Relaxed structures: Fm-3m HfC(100) on P-3m1 NiTe2(0001)

6 cells of HfC(100) on 5 of NiTe2(0001), with [01-1] along [1-100]; the film is strained by +1.8% and −2.1% in the plane and +0.2% along its normal. The learned potential PET-MAD placed the film on the substrate, for up to three pairs of terminations. DFT then relaxed up to 6 Å on each side of the interface, with the rest of the substrate held and the rest of the film rigid, and the same atoms of each slab alone.

The interface (30 C, 30 Hf, 15 Ni and 30 Te atoms), relaxed in r2SCAN+rVV10:
105
Lattice="0 6.6667 0 -9.6226 -3.3334 0 0 0 38.4" pbc="T T F"
Te -7.698 -2.228 6.502
Te -5.774 1.106 6.502
Te -1.925 1.106 6.502
Te -3.849 4.439 6.502
Te 0 4.439 6.502
Ni -7.697 -0.007 7.829
Ni -3.848 -0.007 7.829
Ni -5.773 3.326 7.829
Ni -1.924 3.326 7.829
Ni 0.001 6.659 7.829
Te -5.775 -1.116 9.107
Te -7.699 2.217 9.107
Te -3.85 2.217 9.107
Te -0.001 2.217 9.107
Te -1.926 5.55 9.107
Te -7.698 -2.222 11.841
Te -5.774 1.111 11.841
Te -1.924 1.111 11.841
Te -3.849 4.444 11.841
Te 0 4.444 11.841
Ni -7.698 0 13.144
Ni -3.849 0 13.144
Ni 0 0 13.144
Ni -5.774 3.333 13.144
Ni -1.924 3.333 13.144
Te -5.774 -1.111 14.446
Te -7.698 2.222 14.446
Te -3.849 2.222 14.446
Te 0 2.222 14.446
Te -1.924 5.556 14.446
Te -9.583 1.211 17.091
Te -5.769 1.21 17.093
Te -1.914 1.186 17.115
Te -3.807 4.526 17.102
Te -7.674 -2.169 17.165
Ni -7.68 0.077 18.396
Ni -3.841 0.083 18.397
Ni -1.895 3.415 18.389
Ni -9.606 -3.254 18.475
Ni -5.748 3.414 18.458
Te -9.598 -1.011 19.695
Te -5.773 -1.019 19.695
Te -3.781 2.28 19.725
Te -1.964 5.6 19.738
Te -7.671 2.221 19.819
Hf -9.358 -1.069 22.692
Hf -6.146 -1.07 22.69
C -7.753 0.581 22.676
C -4.541 0.595 22.671
C -1.329 0.6 22.674
Hf -9.353 2.268 22.681
Hf -6.151 2.266 22.678
Hf -2.947 2.261 22.678
C -7.754 3.944 22.68
C -4.553 3.93 22.674
C -1.34 3.925 22.673
Hf -2.934 5.595 22.675
C -9.353 2.266 24.937
C -6.151 2.265 24.94
C -2.938 5.6 24.948
C -9.357 -1.065 24.962
C -6.146 -1.065 24.96
Hf -7.752 0.603 24.969
Hf -4.545 0.601 24.965
Hf -1.34 0.603 24.965
C -2.943 2.267 24.951
Hf -7.751 3.934 24.968
Hf -4.541 3.935 24.965
Hf -1.337 3.934 24.966
Hf -9.356 -1.065 27.274
Hf -6.148 -1.065 27.274
C -7.752 0.602 27.274
C -4.544 0.602 27.274
C -1.337 0.602 27.274
Hf -9.356 2.268 27.274
Hf -6.148 2.268 27.274
Hf -2.941 2.268 27.274
C -7.752 3.935 27.274
C -4.544 3.935 27.274
C -1.337 3.935 27.274
Hf -2.941 5.602 27.274
C -9.358 -1.067 29.606
C -6.15 -1.067 29.606
Hf -7.752 0.602 29.551
Hf -4.544 0.602 29.551
Hf -1.336 0.602 29.551
C -9.358 2.266 29.606
C -6.15 2.266 29.606
C -2.943 2.266 29.606
Hf -7.752 3.935 29.551
Hf -4.544 3.935 29.551
Hf -1.336 3.935 29.551
C -2.943 5.599 29.606
Hf -9.356 -1.065 31.809
Hf -6.149 -1.065 31.809
Hf -9.356 2.268 31.809
Hf -6.149 2.268 31.809
Hf -2.941 2.268 31.809
Hf -2.941 5.601 31.809
C -7.754 0.598 31.89
C -4.546 0.598 31.89
C -1.339 0.598 31.89
C -7.754 3.932 31.89
C -4.546 3.932 31.89
C -1.339 3.932 31.89

The strained slab of Fm-3m HfC(100) alone (30 C and 30 Hf atoms), relaxed in r2SCAN+rVV10:
60
Lattice="0 6.6667 0 -9.6226 -3.3334 0 0 0 22.4" pbc="T T F"
Hf -9.356 -1.037 6.645
Hf -6.148 -1.037 6.645
C -7.752 0.628 6.565
C -4.545 0.628 6.565
C -1.337 0.628 6.565
Hf -9.356 2.296 6.645
Hf -6.148 2.296 6.645
Hf -2.941 2.296 6.645
C -7.752 3.961 6.565
C -4.545 3.961 6.565
C -1.337 3.961 6.565
Hf -2.941 5.629 6.645
C -9.356 -1.038 8.87
C -6.148 -1.038 8.87
Hf -7.752 0.629 8.9
Hf -4.544 0.629 8.9
Hf -1.337 0.629 8.9
C -9.356 2.296 8.87
C -6.148 2.296 8.87
C -2.941 2.296 8.87
Hf -7.752 3.962 8.9
Hf -4.544 3.962 8.9
Hf -1.337 3.962 8.9
C -2.941 5.629 8.87
Hf -9.355 -1.037 11.201
Hf -6.148 -1.037 11.201
C -7.752 0.629 11.201
C -4.544 0.629 11.201
C -1.337 0.629 11.201
Hf -9.355 2.296 11.201
Hf -6.148 2.296 11.201
Hf -2.94 2.296 11.201
C -7.752 3.963 11.201
C -4.544 3.963 11.201
C -1.337 3.963 11.201
Hf -2.94 5.629 11.201
C -9.358 -1.04 13.533
C -6.15 -1.04 13.533
Hf -7.751 0.63 13.477
Hf -4.544 0.63 13.477
Hf -1.336 0.63 13.477
C -9.358 2.294 13.533
C -6.15 2.294 13.533
C -2.943 2.294 13.533
Hf -7.751 3.963 13.477
Hf -4.544 3.963 13.477
Hf -1.336 3.963 13.477
C -2.943 5.627 13.533
Hf -9.356 -1.038 15.736
Hf -6.149 -1.038 15.736
Hf -9.356 2.296 15.736
Hf -6.149 2.296 15.736
Hf -2.941 2.296 15.736
Hf -2.941 5.629 15.736
C -7.754 0.626 15.817
C -4.546 0.626 15.817
C -1.339 0.626 15.817
C -7.754 3.959 15.817
C -4.546 3.959 15.817
C -1.339 3.959 15.817
